Relaxed surfaces of Rb2Zr3Te6 (C2/m)

Miller indices refer to the conventional cell with roughly a = 7.1 Å, b = 12.3 Å, c = 9.2 Å, beta = 105.0°. A slab's termination, or an adsorbate's site, needn't be the most stable one. Unless it was free, the lattice is the bulk crystal's, which may come from another functional.

A (131) slab (8 Rb, 24 Te and 12 Zr atoms), relaxed in r2SCAN:
44
Lattice="10.8941 0 0 4.6202 11.4073 0 0 0 25.7922" pbc="T T F"
Te 5.297 1.169 7.725
Te 8.409 8.793 7.749
Rb 8.985 1.677 7.75
Rb 10.68 5.855 7.751
Te 6.992 4.918 7.923
Te 3.348 6.415 8.449
Te 1.752 2.629 8.453
Te 4.847 10.189 8.492
Zr 4.453 3.752 8.702
Zr 5.996 7.528 8.715
Zr 7.48 11.359 8.736
Rb 6.704 0.666 11.021
Rb 9.735 8.158 11.038
Te 10.174 1.437 11.401
Te 4.744 3.644 11.435
Te 11.686 5.18 11.382
Te 6.248 7.404 11.448
Te 13.266 9.011 11.392
Zr 1.953 2.533 11.525
Zr 3.453 6.327 11.525
Zr 5.025 10.171 11.548
Te 7.827 11.223 11.487
Zr 12.126 5.011 14.244
Zr 10.578 1.242 14.267
Te 9.325 3.959 14.305
Te 10.903 7.778 14.344
Zr 13.698 8.855 14.267
Te 7.787 0.131 14.357
Te 2.357 2.338 14.391
Te 3.885 6.171 14.4
Te 5.465 10.002 14.41
Rb 5.827 3.109 14.771
Rb 7.416 7.025 14.754
Zr 8.078 0.023 17.09
Zr 9.671 3.824 17.056
Zr 11.156 7.654 17.077
Te 10.779 1.146 17.339
Te 12.304 4.993 17.3
Te 13.803 8.767 17.344
Te 10.16 10.264 17.869
Rb 3.546 2.098 18.042
Te 8.742 6.389 18.043
Rb 6.471 9.327 18.041
Te 7.234 2.606 18.068

A (10-1) slab (8 Rb, 24 Te and 12 Zr atoms), relaxed in r2SCAN:
44
Lattice="10.0933 0 0 0 12.2957 0 0 0 25.8029" pbc="T T F"
Rb 1.578 3.902 7.742
Rb 1.578 8.393 7.742
Te 4.772 2.035 7.758
Te 4.772 10.261 7.758
Te 4.668 6.148 7.856
Te 8.612 6.148 8.416
Te 8.599 2.043 8.498
Te 8.599 10.253 8.498
Zr 6.552 4.104 8.693
Zr 6.552 8.191 8.693
Zr 6.584 0 8.764
Rb 3.301 2.098 11.048
Rb 3.301 10.198 11.048
Te 0.342 0 11.423
Te 0.382 4.118 11.387
Te 6.23 4.135 11.426
Te 0.382 8.177 11.387
Te 6.23 8.161 11.426
Te 6.232 0 11.514
Zr 8.424 6.148 11.505
Zr 8.415 2.075 11.555
Zr 8.415 10.22 11.555
Zr 10.005 4.072 14.248
Zr 10.005 8.223 14.248
Zr 9.996 0 14.298
Te 2.095 6.148 14.289
Te 2.097 2.013 14.377
Te 7.946 2.029 14.416
Te 7.985 6.148 14.38
Te 2.097 10.282 14.377
Te 7.946 10.266 14.416
Rb 5.027 4.05 14.755
Rb 5.027 8.246 14.755
Zr 1.744 6.148 17.039
Zr 1.776 2.043 17.109
Zr 1.776 10.252 17.109
Te 9.821 4.105 17.305
Te 9.821 8.191 17.305
Te 9.809 0 17.387
Te 3.659 0 17.947
Te 3.555 4.113 18.045
Te 3.555 8.183 18.045
Rb 6.75 2.246 18.061
Rb 6.75 10.05 18.061

A (001) slab (4 Rb, 12 Te and 6 Zr atoms), relaxed in r2SCAN:
22
Lattice="7.108 0 0 3.554 6.1478 0 0 0 33.733" pbc="T T F"
Rb 3.555 4.125 8.293
Te 1.208 0.061 10.684
Te 4.761 2.015 10.67
Te 8.233 4.111 10.671
Zr 2.385 2.095 12.415
Zr 5.9 4.1 12.413
Zr 9.474 6.139 12.414
Te 3.525 0.012 14.143
Te 7.118 2.039 14.143
Te 3.565 4.135 14.172
Rb 4.745 2.041 16.867
Rb 8.269 4.107 16.866
Te 2.341 2.012 19.561
Te 5.896 4.109 19.59
Te 9.489 6.136 19.59
Zr 3.54 0.009 21.319
Zr 7.114 2.047 21.319
Zr 3.521 4.053 21.318
Te 4.698 6.087 23.049
Te 4.781 2.037 23.062
Te 8.253 4.133 23.063
Rb 2.351 2.023 25.44

A (13-1) slab (8 Rb, 24 Te and 12 Zr atoms), relaxed in r2SCAN:
44
Lattice="10.0933 0 0 4.9964 11.2476 0 0 0 29.4021" pbc="T T F"
Te 8.131 4.226 7.871
Te 10.176 7.844 7.95
Te 6.679 0.444 7.955
Rb 10.209 1.278 7.989
Rb 3.319 6.666 9.203
Zr 8.652 6.277 9.8
Zr 6.852 2.592 9.878
Zr 10.358 9.987 9.851
Te 4.591 1.276 11.121
Te 7.999 8.778 11.06
Te 6.291 5.153 11.166
Te 8.887 1.707 11.508
Te 10.605 5.375 11.51
Te 12.336 9.155 11.587
Rb 1.613 0.184 12.862
Rb 3.403 4.1 12.982
Zr 10.077 7.872 13.132
Zr 6.752 0.376 13.16
Zr 8.421 4.158 13.197
Te 7.854 6.657 14.535
Te 9.55 10.368 14.544
Te 6.22 2.844 14.586
Te 12.201 6.941 14.816
Te 10.567 3.128 14.867
Te 13.867 10.665 14.858
Zr 10 5.628 16.205
Zr 11.669 9.409 16.242
Zr 8.344 1.913 16.27
Rb 4.924 5.685 16.42
Rb 6.714 9.601 16.54
Te 6.084 0.63 17.815
Te 7.816 4.41 17.892
Te 9.533 8.078 17.894
Te 12.129 4.632 18.236
Te 10.422 1.007 18.342
Te 13.829 8.509 18.281
Zr 11.569 7.193 19.524
Zr 9.769 3.508 19.602
Zr 13.059 11.046 19.551
Rb 5.008 3.119 20.199
Rb 8.212 8.507 21.413
Te 11.741 9.341 21.447
Te 8.245 1.942 21.452
Te 10.29 5.559 21.531
